Relaxed point defects in ZnSnSbAs (Cc)

Each is one defect in a periodic cell, named by the atoms that it adds and removes. Nearby atoms may have rearranged, and its site needn't be the most stable one. Unless it was free, the lattice is the bulk crystal's, which may come from another functional.

Bi in place of one Zn atom (As12BiSb12Sn12Zn11, charge +1), relaxed in HSE06:
48
Lattice="-4.2725 -8.5743 6.0635 4.2725 -8.5743 -6.0635 8.5898 -4.2871 6.062" pbc="T T T"
Sb 4.315 -9.781 -4.373
Sn 6.717 -9.6 -2.978
Sn 2.322 -5.274 -2.969
Sb 6.391 -11.921 -1.497
As 2.331 -11.711 -1.475
Sb 2.113 -7.609 -1.485
Bi -0.008 -15.926 0.014
Sn 8.708 -11.925 0.03
Sn 0.192 -11.796 0.014
Zn 4.272 -11.66 0.034
Sn 4.467 -7.629 -0.012
Sn 0.201 -3.367 -0.018
As 8.783 -14.064 1.52
Sb 4.33 -13.834 1.52
As 4.494 -9.737 1.525
Sb 8.612 -9.577 1.515
Sb 0.007 -9.497 1.536
As 0.207 -5.461 1.53
Sb 4.253 -5.3 1.46
As 0.288 -13.721 1.753
Sn 6.583 -5.387 2.945
Zn 6.443 -18.293 2.98
Zn 6.46 -9.789 3.026
Sn 2.36 -9.568 3.036
Zn 2.162 -5.488 3.039
Sn -1.926 -5.228 3.026
Zn 10.656 -14.05 3.105
Sn 6.66 -13.884 3.051
Zn 2.298 -14.034 3.156
Sb -1.878 -7.665 4.357
As 6.644 -11.727 4.533
As 2.403 -7.426 4.532
Sb 6.443 -16.205 4.572
As 2.347 -16.03 4.561
Sb 2.18 -11.861 4.589
As -1.946 -11.702 4.567
Sb 6.444 -7.644 4.555
Zn 4.291 -15.997 6.069
Sn 4.526 -11.873 6.068
Zn 0.017 -11.692 6.065
Zn 8.549 -11.656 6.089
Sn 0.298 -7.579 6.08
Zn 4.316 -7.418 6.073
As 4.473 -14.038 7.538
As 0.23 -9.737 7.54
Sb 4.333 -9.564 7.587
Zn 6.416 -14.181 9.011
As 2.098 -11.779 10.392

Bi in place of one Zn atom (As12BiSb12Sn12Zn11, charge +3), relaxed in HSE06:
48
Lattice="-4.2725 -8.5743 6.0635 4.2725 -8.5743 -6.0635 8.5898 -4.2871 6.062" pbc="T T T"
Sb 4.284 -9.739 -4.367
Sn 6.738 -9.544 -2.973
Sn 2.255 -5.321 -2.964
Sb 6.428 -11.895 -1.529
As 2.36 -11.696 -1.523
Sb 2.131 -7.615 -1.433
Sn 0.182 -11.771 -0.059
Sn 0.199 -3.359 -0.072
Bi 0.051 -15.981 -0.022
Zn 4.309 -11.646 0.005
Sn 4.503 -7.599 0.02
Sn 8.693 -11.874 0.091
As 8.741 -14.043 1.515
Sb 4.317 -13.809 1.493
As 4.501 -9.733 1.511
Sb 0.035 -9.505 1.54
Sb 8.564 -9.522 1.532
As 0.22 -5.429 1.513
Sb 4.288 -5.267 1.507
As 0.218 -13.83 1.634
Zn 6.486 -18.25 2.995
Sn 6.627 -13.849 3.049
Zn 6.424 -9.785 3.043
Sn 2.386 -9.566 3.029
Zn 2.165 -5.465 3.027
Sn 6.646 -5.373 2.974
Sn -1.945 -5.196 2.958
Zn 2.261 -14.062 3.073
Zn 10.588 -14.008 3.109
Sb -1.867 -7.644 4.355
Sb 2.146 -11.88 4.532
As -1.906 -11.724 4.549
As 6.637 -11.713 4.535
As 2.374 -7.412 4.503
Sb 6.416 -16.169 4.556
As 2.353 -15.987 4.56
Sb 6.418 -7.63 4.554
Sn 4.5 -11.888 6.023
Zn 4.293 -15.96 6.074
Zn 0.038 -11.706 6.068
Zn 8.539 -11.65 6.085
Sn 0.335 -7.581 6.127
Zn 4.286 -7.385 6.061
As 4.5 -14.013 7.538
Sb 4.312 -9.562 7.528
As 0.247 -9.759 7.557
Zn 6.426 -14.19 9.016
As 2.173 -11.727 10.487

P in place of one Sn atom (As12PSb12Sn11Zn12, charge -1), loosely relaxed in r2SCAN+rVV10:
48
Lattice="-4.2725 -8.5743 6.0635 4.2725 -8.5743 -6.0635 8.5898 -4.2871 6.062" pbc="T T T"
Sb 4.312 -9.586 -4.593
Sn 6.636 -9.573 -3
P 3.526 -5.189 -2.24
Sb 2 -7.223 -1.886
Sb 6.374 -11.931 -1.516
As 2.285 -11.62 -1.52
Sn 4.311 -7.61 -0.117
Sn 0.222 -3.369 -0.091
Zn 4.232 -11.658 -0.008
Sn 0.155 -11.892 0.057
Sn 8.684 -11.823 0.069
As 8.777 -14.061 1.465
Sb 4.333 -13.813 1.527
As 4.485 -9.733 1.463
Sb 0.059 -9.459 1.454
As 0.209 -5.464 1.505
Sb 4.293 -5.282 1.501
As 0.189 -14.04 1.622
Sb 8.904 -9.666 1.782
Zn 6.517 -9.751 2.832
Zn 10.722 -13.979 2.949
Zn 2.227 -14.139 3.047
Sn 2.388 -9.608 3.038
Zn 2.169 -5.497 3.017
Sn -1.943 -5.228 3.031
Zn 6.45 -18.326 3.086
Sn 6.683 -13.886 3.056
Sn 6.629 -5.283 3.056
As -1.836 -11.745 4.46
As 6.607 -11.663 4.466
Sb 6.407 -7.672 4.502
As 2.345 -7.435 4.526
As 6.555 -20.279 4.566
Sb 6.364 -16.2 4.626
As 2.354 -16.038 4.622
Sb 2.131 -11.953 4.572
Sb -2.206 -7.581 4.588
Zn 8.557 -11.59 5.964
Zn 8.462 -20.238 6.108
Sn 4.52 -11.933 6.054
Zn -0.018 -11.628 6.132
Sn 0.204 -7.585 6.072
Zn 4.284 -7.436 6.055
Zn 4.23 -16.166 6.246
As 4.498 -14.087 7.585
As 0.244 -9.717 7.613
Sb 4.287 -9.583 7.581
Zn 6.492 -14.007 9.026

P in place of one Sn atom (As32PSb32Sn31Zn32, charge +1), relaxed in r2SCAN+rVV10:
128
Lattice="8.5449 8.5743 -12.127 -8.5449 8.5743 12.127 17.1496 0 -0.002" pbc="T T T"
Sb 8.544 7.595 -10.593
Sb 17.1 7.613 -10.61
Zn 14.978 7.372 -9.083
Zn 23.545 7.397 -9.111
Sn 10.919 7.576 -9.099
Sn 19.476 7.585 -9.112
Sb 6.401 9.681 -7.682
As 15.212 5.449 -7.584
As 6.632 5.475 -7.58
Sb 14.973 9.527 -7.573
As 10.935 9.734 -7.583
As 19.489 9.739 -7.597
Sn 4.484 5.269 -6.076
Sn 13.065 5.275 -6.074
Zn 8.556 5.48 -6.05
Zn 17.131 5.482 -6.055
Sn 8.777 9.586 -6.095
Sn 17.348 9.562 -6.074
Zn 21.417 9.814 -6.091
Zn 12.852 9.766 -6.043
As 8.778 7.419 -4.569
As 17.37 7.408 -4.558
Sb 4.29 7.635 -4.58
As 4.504 11.697 -4.55
As 13.08 11.695 -4.554
Sb 8.55 3.32 -4.542
Sb 17.124 3.327 -4.549
Sb 12.839 7.611 -4.541
Sb 8.548 11.898 -4.535
Sb 17.124 11.903 -4.547
Zn 6.425 3.091 -3.021
Zn 14.998 3.093 -3.036
Sn 2.348 3.299 -3.034
Sn 10.935 3.297 -3.042
Zn 2.143 7.381 -3.024
Zn 10.714 7.368 -3.014
Sn 6.642 7.592 -3.041
Sn 15.22 7.594 -3.049
Zn 6.423 11.666 -3.014
Zn 15.001 11.667 -3.026
Sn 2.349 11.878 -3.043
Sn 10.931 11.872 -3.045
As 6.646 1.161 -1.528
As 15.228 1.17 -1.528
Sb 6.411 5.244 -1.514
Sb 14.988 5.249 -1.53
As 2.35 5.443 -1.501
As 10.96 5.432 -1.493
Sb 2.128 9.538 -1.515
Sb 10.697 9.533 -1.516
As 6.653 9.741 -1.519
As 15.229 9.742 -1.527
Sb 6.41 13.818 -1.51
Sb 14.991 13.819 -1.517
As 2.365 14.031 -1.522
As 10.935 14.026 -1.528
Sn 4.501 0.983 -0.005
Sn 13.108 0.984 0.01
Zn 8.567 1.191 0.007
Sn 0.173 5.276 0.017
Sn 8.791 5.279 -0.012
Zn 4.283 5.475 0.016
Zn 12.907 5.486 0.037
Sn 4.501 9.564 -0.012
Sn 13.077 9.569 -0.025
Zn -0.002 9.782 0.002
Zn 8.572 9.777 0.012
Sn 0.215 13.843 -0.014
Sn 8.792 13.846 -0.013
Zn 4.283 14.05 0.012
Zn 12.861 14.045 -0.007
Zn 17.088 1.19 0.067
As 8.823 3.121 1.499
Sb 4.258 3.321 1.524
As 4.523 7.407 1.504
As 13.089 7.424 1.506
Sb 0.008 7.63 1.516
Sb 8.562 7.62 1.519
As 0.229 11.696 1.511
As 8.807 11.698 1.511
Sb 4.277 11.901 1.523
Sb 12.855 11.902 1.514
As 4.516 15.976 1.51
As 13.08 15.969 1.502
As 0.047 3.127 1.647
Sb 13.018 3.326 1.625
P -1.923 3.299 3.032
Sn 6.657 3.296 3.033
Zn 15.027 7.341 3.001
Zn 6.435 7.378 3.042
Sn 2.379 7.587 3.019
Sn 10.943 7.595 3.017
Zn 2.152 11.667 3.04
Zn 10.73 11.667 3.037
Sn -1.922 11.867 3.021
Sn 6.657 11.873 3.021
Zn 2.111 3.086 3.066
Zn 10.751 3.108 3.053
As -1.911 5.282 4.404
Sb 2.165 5.249 4.545
Sb 10.702 5.258 4.548
As 6.668 5.454 4.543
Sb 6.423 9.53 4.549
As 2.381 9.739 4.538
As 10.956 9.744 4.54
Sb 10.71 13.819 4.548
Sb -2.148 9.498 4.552
Sb 2.14 13.813 4.558
Sn -4.06 5.241 6.019
Zn 0.01 5.423 6.023
Sn 0.229 9.556 6.043
Sn 8.802 9.56 6.044
Sn 4.527 5.276 6.062
Zn 8.579 5.485 6.082
Zn -4.275 9.769 6.075
Zn 4.297 9.766 6.073
As 0.223 7.379 7.532
As 8.817 7.413 7.572
Sb -4.27 7.599 7.564
Sb 4.291 7.616 7.588
As -4.043 11.692 7.579
As 4.533 11.692 7.567
Zn -6.421 7.392 9.115
Zn 2.149 7.375 9.092
Sn -1.901 7.578 9.079
Sn 6.67 7.584 9.083
Sb 2.17 9.545 10.636
Sb -6.449 9.555 10.657

P in place of one Sn atom (As32PSb32Sn31Zn32, atomic moments summing to 0.5 μB), relaxed in r2SCAN+rVV10:
128
Lattice="8.5449 8.5743 -12.127 -8.5449 8.5743 12.127 17.1496 0 -0.002" pbc="T T T"
Sb 8.535 7.596 -10.605
Sb 17.104 7.613 -10.607
Zn 14.976 7.374 -9.082
Zn 23.546 7.368 -9.106
Sn 10.909 7.582 -9.1
Sn 19.483 7.584 -9.112
Sb 6.379 9.588 -7.688
As 15.209 5.449 -7.581
As 6.635 5.476 -7.575
Sb 14.971 9.529 -7.57
As 10.919 9.738 -7.583
As 19.502 9.738 -7.593
Sn 4.486 5.281 -6.07
Sn 13.059 5.275 -6.072
Zn 17.132 5.482 -6.052
Sn 8.74 9.567 -6.113
Sn 17.355 9.559 -6.079
Zn 4.293 9.795 -6.087
Zn 8.555 5.485 -6.041
Zn 12.841 9.765 -6.047
As 8.791 7.42 -4.558
As 17.37 7.408 -4.554
Sb 4.267 7.634 -4.555
As 4.521 11.71 -4.574
As 13.079 11.695 -4.557
Sb 8.542 11.899 -4.568
Sb 8.547 3.322 -4.538
Sb 17.122 3.326 -4.543
Sb 12.838 7.61 -4.54
Sb 17.132 11.902 -4.549
Sn 2.372 11.878 -3.058
Sn 10.918 11.868 -3.061
Zn 6.421 3.094 -3.011
Zn 14.997 3.092 -3.024
Sn 2.351 3.303 -3.031
Sn 10.931 3.296 -3.03
Zn 2.139 7.378 -3.01
Zn 10.717 7.365 -3.004
Sn 6.643 7.589 -3.043
Sn 15.219 7.587 -3.045
Zn 6.431 11.669 -3.027
Zn 15.003 11.666 -3.029
As 6.65 1.166 -1.511
As 15.223 1.161 -1.529
Sb 6.413 5.249 -1.502
Sb 14.996 5.247 -1.519
As 2.353 5.447 -1.499
As 10.972 5.433 -1.48
Sb 2.131 9.544 -1.517
Sb 10.696 9.537 -1.516
As 6.652 9.743 -1.523
As 15.227 9.74 -1.527
Sb 6.414 13.821 -1.514
Sb 14.993 13.817 -1.518
As 2.368 14.024 -1.522
As 10.934 14.017 -1.531
Sn 4.499 0.988 0.001
Sn 13.111 0.996 0.029
Zn 8.575 1.201 0.02
Zn 17.104 1.19 0.04
Sn 0.191 5.255 0.02
Sn 8.798 5.276 -0.004
Zn 4.279 5.475 0.025
Sn 4.503 9.562 -0.01
Sn 13.075 9.568 -0.021
Zn 0.001 9.778 0
Zn 8.569 9.776 0.012
Sn 0.219 13.835 -0.013
Sn 8.79 13.85 -0.013
Zn 12.859 14.038 -0.008
Zn 4.288 14.051 0.011
Zn 12.916 5.455 0.059
As 8.838 3.124 1.518
Sb 4.262 3.323 1.537
As 4.517 7.409 1.513
As 13.095 7.421 1.504
Sb 0.004 7.62 1.508
Sb 8.564 7.62 1.523
As 0.224 11.689 1.514
As 8.806 11.7 1.511
Sb 4.276 11.9 1.523
Sb 12.866 11.899 1.52
As 4.512 15.976 1.513
As 13.082 15.961 1.496
As 0.08 3.111 1.585
Sb 13.059 3.314 1.647
Zn 2.096 3.084 3.046
Zn 10.789 3.108 3.046
Sn 6.663 3.295 3.029
Zn -2.124 7.366 3.016
Zn 6.435 7.374 3.047
Sn 2.367 7.582 3.025
Sn 10.949 7.593 3.019
Zn 2.148 11.666 3.04
Zn 10.734 11.669 3.035
Sn -1.918 11.866 3.047
Sn 6.656 11.871 3.022
P -1.867 3.288 3.059
As -1.934 5.384 4.443
As 6.669 5.45 4.548
As 2.377 9.739 4.542
As 10.959 9.746 4.542
Sb 10.714 13.821 4.55
Sb 2.135 5.245 4.551
Sb 10.726 5.258 4.554
Sb -2.149 9.498 4.553
Sb 6.422 9.531 4.554
Sb 2.136 13.817 4.556
Sn -4.034 5.293 6.03
Sn 4.512 5.274 6.05
Zn -0.033 5.471 6.033
Sn 8.805 9.561 6.047
Zn 8.596 5.482 6.072
Sn 0.226 9.556 6.051
Zn -4.272 9.773 6.082
Zn 4.293 9.769 6.078
As 0.236 7.394 7.559
As 8.818 7.41 7.572
Sb -4.294 7.622 7.597
Sb 4.285 7.611 7.584
As -4.043 11.7 7.58
As 4.53 11.695 7.576
Zn -6.424 7.389 9.125
Zn 2.154 7.379 9.109
Sn -1.904 7.59 9.084
Sn 6.665 7.582 9.078
Sb -6.442 9.549 10.648
Sb 2.18 9.542 10.648

P in place of one Sn atom (As12PSb12Sn11Zn12, charge +1), relaxed in HSE06:
48
Lattice="-4.2725 -8.5743 6.0635 4.2725 -8.5743 -6.0635 8.5898 -4.2871 6.062" pbc="T T T"
Sb 4.306 -9.597 -4.559
Sn 6.642 -9.576 -3.027
P 2.343 -5.267 -3.033
Sb 2.17 -7.433 -1.631
Sb 6.456 -11.861 -1.456
As 2.31 -11.7 -1.49
Sn 0.149 -11.871 0.031
Sn 8.822 -11.88 0.034
Zn 4.275 -11.677 0.016
Sn 4.508 -7.545 -0.017
Sn 0.203 -3.354 -0.04
As 8.745 -14.026 1.523
Sb 4.243 -13.845 1.518
As 4.523 -9.706 1.474
Sb 0.076 -9.494 1.474
As 0.216 -5.44 1.539
Sb 4.311 -5.252 1.53
Sb 8.767 -9.548 1.626
As 0.036 -14.002 1.663
Zn 6.417 -18.36 2.991
Zn 10.715 -14.04 3.009
Sn 6.596 -13.846 3.029
Zn -2.097 -9.762 2.988
Zn 6.481 -9.724 3.038
Sn 2.4 -9.547 3.026
Sn -1.947 -5.28 3.046
Sn 6.663 -5.271 3.032
Zn 2.118 -14.055 3.097
Zn 2.177 -5.443 3.069
As -1.928 -11.873 4.379
As 6.645 -20.274 4.534
Sb 6.438 -16.191 4.515
Sb 2.183 -11.865 4.544
As 6.631 -11.695 4.518
As 2.344 -7.413 4.542
As 2.395 -16.024 4.57
Sb -2.171 -7.607 4.595
Sb 6.433 -7.583 4.555
Zn 0.008 -11.735 6.01
Zn 8.597 -11.606 6.02
Zn 8.526 -20.242 6.138
Zn 4.365 -15.959 6.101
Sn 4.514 -11.856 6.064
Sn 0.205 -7.595 6.063
Zn 4.282 -7.388 6.077
As 0.187 -9.773 7.521
As 4.519 -13.999 7.568
Sb 4.315 -9.544 7.582

P in place of one Sn atom (As12PSb12Sn11Zn12, atomic moments summing to 0.5 μB), relaxed in HSE06:
48
Lattice="-4.2725 -8.5743 6.0635 4.2725 -8.5743 -6.0635 8.5898 -4.2871 6.062" pbc="T T T"
Sb 4.274 -9.564 -4.542
Sn 6.622 -9.559 -3.029
P 2.382 -5.267 -3.02
Sb 2.169 -7.519 -1.655
Sb 6.448 -11.868 -1.483
As 2.318 -11.713 -1.485
Zn 0.045 -7.344 -0.054
Sn 0.167 -11.894 0.046
Sn 8.806 -11.867 0.028
Zn 4.286 -11.669 0.016
Sn 4.474 -7.568 -0.044
Sn 0.252 -3.296 -0.039
As 8.751 -14.025 1.512
Sb 4.257 -13.84 1.519
As 4.531 -9.705 1.488
Sb 0.061 -9.508 1.482
As 0.213 -5.426 1.501
Sb 4.303 -5.256 1.501
As 0.073 -14.032 1.608
Sb 8.78 -9.57 1.617
Zn 6.426 -18.335 3.009
Zn 10.702 -14.072 3.03
Sn 6.611 -13.848 3.029
Zn -2.103 -9.737 3.001
Zn 6.506 -9.725 3.024
Sn 2.391 -9.555 3.021
Zn 2.161 -5.45 3.041
Sn -1.929 -5.271 3.044
Sn 6.65 -5.271 3.018
Zn 2.109 -14.056 3.076
As -1.916 -11.764 4.415
Sb 6.448 -16.179 4.543
As 6.646 -11.695 4.519
As 2.354 -7.412 4.534
As 2.388 -16.011 4.574
Sb 2.175 -11.869 4.551
Sb -2.151 -7.594 4.572
Sb 6.465 -7.583 4.555
Zn -0.012 -11.688 6.025
Zn 8.544 -20.246 6.1
Zn 4.35 -15.986 6.114
Sn 4.52 -11.859 6.057
Sn 0.211 -7.589 6.057
Zn 4.302 -7.389 6.063
As 4.517 -14.002 7.564
As 0.197 -9.745 7.55
Sb 4.322 -9.543 7.58
As 2.363 -11.702 10.588

P in place of one Sn atom (As12PSb12Sn11Zn12, charge -1), loosely relaxed in HSE06:
48
Lattice="-4.2725 -8.5743 6.0635 4.2725 -8.5743 -6.0635 8.5898 -4.2871 6.062" pbc="T T T"
Sb 4.334 -9.602 -4.6
Sn 6.628 -9.574 -2.994
P 3.514 -5.193 -2.237
Sb 2.03 -7.206 -1.872
Sb 6.383 -11.92 -1.519
As 2.28 -11.638 -1.525
Sn 4.316 -7.604 -0.125
Sn 0.229 -3.363 -0.09
Zn 4.242 -11.661 0
Sn 0.16 -11.882 0.054
Sn 8.682 -11.805 0.072
As 8.764 -14.038 1.464
Sb 4.34 -13.839 1.509
As 4.465 -9.705 1.466
Sb 0.064 -9.476 1.452
As 0.196 -5.444 1.504
Sb 4.298 -5.306 1.472
As 0.16 -14.008 1.629
Sb 8.92 -9.69 1.797
Zn 6.525 -9.742 2.83
Zn 10.737 -13.968 2.943
Zn 2.226 -14.124 3.04
Sn 2.377 -9.614 3.036
Zn 2.18 -5.487 3.012
Sn 6.624 -5.295 3.049
Sn -1.943 -5.244 3.041
Zn 6.45 -18.321 3.094
Sn 6.676 -13.89 3.059
As -1.847 -11.763 4.458
As 6.606 -11.674 4.469
Sb 6.428 -7.66 4.511
As 2.331 -7.45 4.52
As 6.546 -20.303 4.567
Sb 6.371 -16.188 4.642
As 2.336 -16.043 4.611
Sb 2.125 -11.94 4.573
Sb -2.195 -7.57 4.595
Sn 4.515 -11.93 6.049
Zn 8.577 -11.594 5.964
Zn 8.464 -20.239 6.122
Zn -0.018 -11.633 6.138
Sn 0.202 -7.593 6.066
Zn 4.288 -7.44 6.056
Zn 4.224 -16.192 6.253
As 4.484 -14.079 7.574
As 0.224 -9.698 7.62
Sb 4.298 -9.597 7.579
Zn 6.491 -14.003 9.023

Ti in place of one Zn atom (As12Sb12Sn12TiZn11, atomic moments summing to 1.5 μB), relaxed in r2SCAN+rVV10:
48
Lattice="-4.2725 -8.5743 6.0635 4.2725 -8.5743 -6.0635 8.5898 -4.2871 6.062" pbc="T T T"
Sb 4.269 -9.578 -4.488
Sn 6.653 -9.574 -3.011
Sn 2.338 -5.257 -3.001
Sb 6.41 -11.922 -1.505
As 2.365 -11.703 -1.526
Sb 2.119 -7.625 -1.518
Sn 0.225 -11.871 -0.005
Sn 8.761 -11.888 0.016
Zn 4.279 -11.664 0.01
Sn 4.486 -7.6 -0.01
Sn 0.221 -3.307 0.012
As 8.784 -14.05 1.513
Sb 4.297 -13.815 1.524
As 4.503 -9.747 1.505
Sb 0.003 -9.518 1.495
Sb 8.571 -9.537 1.53
As 0.235 -5.471 1.498
Sb 4.274 -5.252 1.497
As 0.237 -13.977 1.579
Zn 6.419 -18.32 2.998
Sn 6.652 -13.854 3.041
Zn 6.426 -9.769 3.035
Sn 2.359 -9.565 3.024
Zn 2.152 -5.491 3.029
Sn -1.907 -5.267 3.007
Sn 6.634 -5.3 3
Zn 10.691 -14.072 3.052
Zn 2.192 -14.048 3.075
As 2.37 -15.988 4.547
As -1.916 -11.677 4.547
As 6.651 -11.692 4.535
Sb -2.085 -7.627 4.505
As 2.396 -7.41 4.524
Sb 6.435 -16.203 4.554
Sb 2.155 -11.896 4.567
Sb 6.447 -7.625 4.555
Ti 8.56 -20.207 6.069
Zn 4.296 -15.97 6.07
Sn 4.519 -11.88 6.072
Zn 0.01 -11.664 6.068
Zn 8.579 -11.655 6.053
Sn 0.255 -7.581 6.052
Zn 4.311 -7.388 6.06
As 4.52 -14.044 7.564
As 0.226 -9.736 7.554
Sb 4.306 -9.53 7.579
Zn 6.467 -14.087 9.06
As 2.314 -11.697 10.537

Ti in place of one Zn atom (As12Sb12Sn12TiZn11, charge -2, atomic moments summing to 1.4 μB), relaxed in r2SCAN+rVV10:
48
Lattice="-4.2725 -8.5743 6.0635 4.2725 -8.5743 -6.0635 8.5898 -4.2871 6.062" pbc="T T T"
Sb 4.144 -9.306 -4.46
Sn 6.565 -9.544 -3.038
Sn 2.347 -5.291 -2.965
Sb 6.362 -11.912 -1.53
As 2.338 -11.729 -1.528
Sb 2.091 -7.662 -1.487
Sn 8.771 -11.886 -0.047
Zn 4.25 -11.652 0.002
Sn 4.472 -7.586 -0.003
Sn 0.245 -11.98 0.089
Sn 0.269 -3.187 0.141
Sb 0.015 -9.515 1.424
As 8.786 -14.046 1.492
Sb 4.278 -13.813 1.518
As 4.496 -9.739 1.515
Sb 8.592 -9.56 1.53
As 0.253 -5.495 1.471
Sb 4.256 -5.238 1.512
As 0.276 -14.174 1.644
Zn 6.396 -18.291 2.976
Sn 6.655 -13.87 3.028
Zn 6.437 -9.737 3.026
Sn 2.329 -9.545 3.012
Zn 2.12 -5.511 3.043
Sn -1.88 -5.304 3.012
Sn 6.643 -5.288 3.014
Zn 2.217 -14.077 3.122
Zn 10.634 -14.097 3.086
Sb -2.077 -7.71 4.436
As -1.923 -11.668 4.534
As 6.637 -11.683 4.506
As 2.417 -7.412 4.549
Sb 6.468 -16.205 4.567
As 2.396 -16.002 4.601
Sb 2.142 -11.887 4.556
Sb 6.523 -7.615 4.575
Ti 8.631 -20.168 5.987
Zn 8.548 -11.63 6.033
Sn 0.23 -7.585 6.032
Zn 4.363 -7.392 6.047
Zn 4.332 -15.99 6.089
Sn 4.513 -11.872 6.064
Zn -0.011 -11.653 6.061
As 4.525 -14.043 7.554
As 0.189 -9.726 7.559
Sb 4.316 -9.525 7.578
Zn 6.506 -14.142 9.004
As 2.377 -11.653 10.516

Ti in place of one Zn atom (As12Sb12Sn12TiZn11, charge -4), relaxed in r2SCAN+rVV10:
48
Lattice="-4.2725 -8.5743 6.0635 4.2725 -8.5743 -6.0635 8.5898 -4.2871 6.062" pbc="T T T"
Sb 4.141 -9.542 -4.309
Sn 2.726 -5.129 -3.325
Sn 6.588 -9.548 -2.962
Zn 1.976 -9.742 -2.792
Sb 2.051 -7.411 -1.618
Sb 6.3 -11.917 -1.454
As 2.154 -11.712 -1.396
Sn 8.753 -11.878 -0.039
Zn 4.135 -11.622 0.021
Sn 4.358 -7.556 -0.022
Sn 0.242 -3.217 0.115
Sn 0.129 -12.212 0.39
Sb 0.005 -9.449 1.352
As 0.827 -14.741 1.489
As 8.823 -14.038 1.52
Sb 4.345 -13.794 1.55
As 4.462 -9.697 1.524
As 0.205 -5.425 1.529
Sb 4.25 -5.206 1.515
Sb 8.656 -9.599 1.591
Zn 6.342 -18.199 2.932
Zn -2.026 -9.837 2.95
Zn 6.441 -9.738 2.997
Sn 2.277 -9.48 2.999
Zn 2.129 -5.462 3.048
Sn 6.665 -5.249 3.019
Sn 6.7 -13.902 3.068
Sn -1.957 -5.226 3.075
Zn 2.335 -14.059 3.223
As 6.656 -20.127 4.426
Sb -2.302 -7.709 4.405
As -2.004 -11.711 4.514
As 6.621 -11.668 4.501
Sb 6.479 -16.221 4.638
Sb 2.059 -11.834 4.565
Sb 6.499 -7.61 4.567
As 2.393 -7.369 4.567
As 2.355 -16.011 4.686
Sn 0.099 -7.53 5.942
Ti 8.515 -20.452 6.012
Sn 4.477 -11.875 6.05
Zn 8.557 -11.529 6.032
Zn 4.356 -7.366 6.05
Zn 4.31 -16.056 6.137
Zn -0.129 -11.597 6.06
As 4.551 -14.053 7.536
As 0.122 -9.653 7.532
Sb 4.273 -9.511 7.557

Ti in place of one Zn atom (As12Sb12Sn12TiZn11, charge -3, atomic moments summing to 0.8 μB), loosely relaxed in r2SCAN+rVV10:
48
Lattice="-4.2725 -8.5743 6.0635 4.2725 -8.5743 -6.0635 8.5898 -4.2871 6.062" pbc="T T T"
Sb 4.195 -9.485 -4.376
Sn 2.717 -5.089 -3.261
Sn 6.617 -9.546 -2.986
Zn 2.053 -9.74 -2.846
Sb 2.058 -7.421 -1.632
Sb 6.378 -11.911 -1.473
As 2.221 -11.704 -1.428
Sn 8.731 -11.861 0.049
Zn 4.209 -11.637 0.004
Sn 4.368 -7.581 -0.042
Sn 0.197 -3.227 0.138
Sn 0.204 -12.199 0.369
Sb -0.028 -9.47 1.364
As 0.788 -14.759 1.514
As 8.835 -14.058 1.522
As 4.459 -9.708 1.517
As 0.202 -5.469 1.519
Sb 4.246 -5.22 1.477
Sb 4.355 -13.786 1.57
Sb 8.652 -9.572 1.641
Zn 6.382 -18.184 2.966
Zn -2.067 -9.795 2.979
Zn 6.413 -9.74 3.016
Sn 2.261 -9.502 2.978
Zn 2.137 -5.47 3.039
Sn 6.616 -5.285 2.985
Sn 6.714 -13.9 3.068
Sn -1.931 -5.222 3.059
Zn 2.329 -14.077 3.221
Sb 2.046 -11.847 4.549
As 6.601 -11.681 4.509
Sb -2.227 -7.651 4.451
As 2.352 -7.388 4.545
As -2.048 -11.664 4.556
Sb 6.461 -7.598 4.571
Sb 6.5 -16.196 4.662
As 2.374 -16.027 4.678
Ti 8.443 -20.38 5.962
Sn 4.449 -11.881 6.041
Zn 8.558 -11.574 6.016
Sn 0.131 -7.525 6.002
Zn 4.299 -7.376 6.038
Zn 4.318 -16.053 6.142
Zn -0.128 -11.588 6.057
As 0.176 -9.661 7.542
As 4.516 -14.041 7.553
Sb 4.299 -9.52 7.559
As 2.215 -11.63 10.445

Ti in place of one Zn atom (As12Sb12Sn12TiZn11, charge -1, atomic moments summing to 0.9 μB), relaxed in r2SCAN+rVV10:
48
Lattice="-4.2725 -8.5743 6.0635 4.2725 -8.5743 -6.0635 8.5898 -4.2871 6.062" pbc="T T T"
Sb 4.22 -9.396 -4.453
Sn 6.629 -9.554 -3.018
Sn 2.349 -5.272 -2.982
Sb 6.404 -11.924 -1.516
As 2.363 -11.702 -1.528
Sb 2.098 -7.637 -1.5
Sn 8.757 -11.879 0.008
Zn 4.277 -11.654 0.007
Sn 4.48 -7.597 -0.01
Sn 0.257 -11.934 0.076
Sn 0.26 -3.23 0.109
As 8.77 -14.051 1.502
Sb 4.284 -13.812 1.523
As 4.5 -9.74 1.514
Sb 0 -9.492 1.453
Sb 8.573 -9.541 1.548
As 0.249 -5.49 1.493
Sb 4.267 -5.245 1.496
As 0.252 -14.145 1.604
Zn 6.407 -18.282 2.987
Sn 6.645 -13.863 3.04
Zn -2.096 -9.816 2.985
Zn 6.421 -9.74 3.048
Sn 2.334 -9.553 3.012
Zn 2.146 -5.511 3.036
Sn -1.884 -5.278 3.017
Sn 6.63 -5.314 3.001
Zn 2.197 -14.083 3.091
Zn 10.658 -14.077 3.064
Sb 2.147 -11.902 4.545
As -1.913 -11.675 4.541
As 6.633 -11.687 4.52
Sb -2.11 -7.653 4.488
As 2.41 -7.415 4.536
Sb 6.47 -16.194 4.572
As 2.395 -15.996 4.585
Sb 6.493 -7.616 4.589
Ti 8.546 -20.201 6.008
Zn 8.558 -11.627 6.035
Sn 0.235 -7.577 6.034
Zn 4.329 -15.98 6.085
Sn 4.506 -11.878 6.067
Zn 0.009 -11.656 6.059
Zn 4.334 -7.4 6.055
As 0.215 -9.726 7.548
As 4.523 -14.042 7.568
Sb 4.315 -9.531 7.587
As 2.297 -11.683 10.499
